Relaxed structures: In0.3125Al0.4375Ga0.25N/Al0.3125Ga0.6875N on ZnO(10−10)

Each layer is strained to the substrate's lattice, and an alloy is one quasirandom cell.

Bulk In0.3125Al0.4375Ga0.25N, strained in its (10-10) plane (7 Al, 4 Ga, 5 In and 16 N atoms), relaxed in r2SCAN+rVV10:
32
Lattice="10.428 0 0 0 6.456 0 0 -3.228 5.6821" pbc="T T T"
N 5.791 1.529 0.844
N 0.56 1.714 0.848
Al 3.889 1.591 0.907
Al 9.117 1.624 0.95
N 0.823 4.74 0.855
Al 3.845 4.859 0.928
In 9.154 4.83 0.951
N 5.737 4.941 0.983
N 3.385 0.014 1.762
In 1.286 0.038 1.907
Ga 6.504 0.016 1.866
Ga 1.333 3.199 1.882
N 3.319 3.205 1.854
In 6.457 3.216 1.918
N 8.5 0.128 1.967
N 8.588 3.094 2.003
N 6.009 -0.102 3.722
In 3.897 -0.039 3.805
Al 9.128 -0.001 3.793
N 0.691 3.229 3.812
Ga 3.785 3.249 3.822
Al 9.208 3.223 3.782
N 0.614 -0.006 3.929
N 5.71 3.359 3.856
N 8.642 1.63 4.586
Ga 6.567 -1.634 4.736
N 8.563 -1.636 4.742
Al 1.285 1.609 4.734
In 6.527 1.654 4.73
Al 1.222 -1.614 4.761
N 3.181 1.686 4.818
N 3.104 -1.697 4.861

Bulk Al0.3125Ga0.6875N, strained in its (10-10) plane (5 Al, 11 Ga and 16 N atoms), relaxed in r2SCAN+rVV10:
32
Lattice="10.428 0 0 0 6.456 0 0 -3.228 5.3966" pbc="T T T"
N 0.69 1.575 0.902
Ga 3.901 1.604 0.904
N 5.878 1.577 0.938
Ga 9.134 1.604 0.91
N 0.685 4.882 0.898
Al 3.895 4.851 0.899
N 5.821 4.882 0.936
Ga 9.136 4.852 0.907
Al 1.31 -0.003 1.795
N 3.224 -0.038 1.761
Al 6.499 -0.006 1.795
N 8.419 -0.003 1.783
Ga 1.313 3.231 1.788
Ga 6.504 3.235 1.788
N 8.484 3.23 1.777
N 3.286 3.263 1.756
N 0.713 0.002 3.613
Ga 3.889 -0.001 3.601
N 5.869 0 3.58
Ga 9.145 0.002 3.596
Ga 3.89 3.228 3.608
N 5.857 3.229 3.618
Ga 9.147 3.226 3.604
N 0.701 3.226 3.652
Al 1.297 -1.613 4.494
N 3.206 -1.613 4.482
Ga 6.518 -1.612 4.493
N 8.489 -1.613 4.476
Al 1.307 1.613 4.496
N 3.227 1.612 4.519
Ga 6.507 1.613 4.498
N 8.48 1.612 4.478

A superlattice of the two layers (24 Al, 30 Ga, 10 In and 64 N atoms), relaxed in r2SCAN:
128
Lattice="10.428 0 0 0 6.456 0 0 0 22.1575" pbc="T T T"
N 5.816 4.939 0.847
N 5.795 1.519 0.889
Al 3.913 1.612 0.931
N 0.595 1.729 0.871
N 0.814 4.72 0.854
Al 3.908 4.84 0.911
Al 9.143 1.635 1.023
In 9.137 4.829 0.962
N 3.405 6.454 1.727
Ga 6.538 6.454 1.84
In 1.298 0.019 1.902
Ga 1.354 3.208 1.91
N 3.347 3.219 1.873
In 6.486 3.235 1.891
N 8.533 0.125 2.005
N 8.611 3.104 2.052
N 6.025 6.333 3.699
N 0.713 3.228 3.834
Ga 3.815 3.25 3.829
Al 9.229 3.223 3.817
N 5.742 3.354 3.84
In 3.912 6.416 3.783
Al 9.156 6.451 3.819
N 0.645 6.446 3.937
N 8.664 1.624 4.616
Al 1.308 1.608 4.747
In 6.545 1.638 4.717
Ga 6.588 4.815 4.737
N 3.207 1.681 4.816
Al 1.249 4.838 4.772
N 8.583 4.819 4.759
N 3.131 4.762 4.854
N 5.807 4.754 6.526
N 0.58 4.932 6.538
N 0.836 1.514 6.55
Al 3.867 1.63 6.61
Al 3.907 4.814 6.58
Al 9.135 4.846 6.633
In 9.163 1.595 6.665
N 5.763 1.706 6.669
N 3.398 3.243 7.439
N 3.34 6.425 7.521
Ga 6.518 3.247 7.556
In 1.298 3.262 7.618
Ga 1.35 6.421 7.56
In 6.461 6.433 7.624
N 8.515 3.367 7.661
N 8.59 6.298 7.685
N 6.014 3.151 9.418
Ga 3.794 0.005 9.477
In 3.9 3.221 9.487
Al 9.137 3.243 9.482
Al 9.211 6.43 9.451
N 0.687 6.452 9.469
N 5.723 0.103 9.579
N 0.619 3.222 9.655
N 8.551 1.585 10.297
Al 1.229 1.581 10.43
Ga 6.564 1.606 10.416
Al 1.244 4.868 10.444
N 8.693 4.858 10.363
N 3.104 1.523 10.452
N 3.15 4.932 10.505
In 6.568 4.87 10.485
N 0.653 1.555 12.245
Ga 3.873 1.584 12.24
Ga 9.108 1.596 12.199
Ga 9.162 4.857 12.246
N 5.871 1.588 12.265
N 0.69 4.896 12.266
Al 3.833 4.875 12.279
N 5.739 4.887 12.431
Ga 1.292 3.218 13.126
N 3.26 3.25 13.098
N 8.46 3.229 13.089
N 8.389 6.453 13.105
Al 1.292 0.006 13.164
Al 6.465 0.012 13.182
Ga 6.47 3.228 13.172
N 3.197 6.437 13.152
Ga 9.121 0.004 14.932
Ga 9.126 3.227 14.934
N 0.687 0.005 14.972
Ga 3.869 0.007 14.979
N 5.85 0.018 14.962
N 0.68 3.226 14.997
Ga 3.863 3.228 14.963
N 5.833 3.225 14.995
N 8.462 1.616 15.817
Al 1.274 4.845 15.849
N 3.187 4.843 15.85
N 8.472 4.844 15.825
Al 1.286 1.614 15.852
N 3.203 1.618 15.888
Ga 6.49 1.621 15.87
Ga 6.497 4.847 15.853
Ga 9.127 1.626 17.644
N 0.672 1.651 17.648
Al 3.877 1.626 17.662
N 5.802 1.658 17.691
N 0.675 4.807 17.655
Ga 3.886 4.835 17.675
N 5.867 4.807 17.696
Ga 9.118 4.834 17.67
N 3.27 0.042 18.534
Ga 6.493 0.017 18.531
N 8.479 0.021 18.538
Al 1.297 3.223 18.538
N 3.211 3.189 18.528
Al 6.485 3.218 18.548
N 8.407 3.21 18.534
Ga 1.298 0.006 18.556
N 5.842 0.025 20.343
N 0.704 3.227 20.338
N 5.859 3.211 20.328
N 0.702 0.001 20.441
Ga 3.878 0.021 20.396
Ga 9.141 0.026 20.377
Ga 3.885 3.212 20.369
Ga 9.136 3.208 20.352
N 8.425 4.841 21.132
Al 1.344 4.811 21.232
Ga 6.473 4.855 21.192
Al 1.286 1.647 21.271
N 3.203 1.633 21.326
Ga 6.516 1.606 21.254
N 3.25 4.829 21.28
N 8.498 1.624 21.367
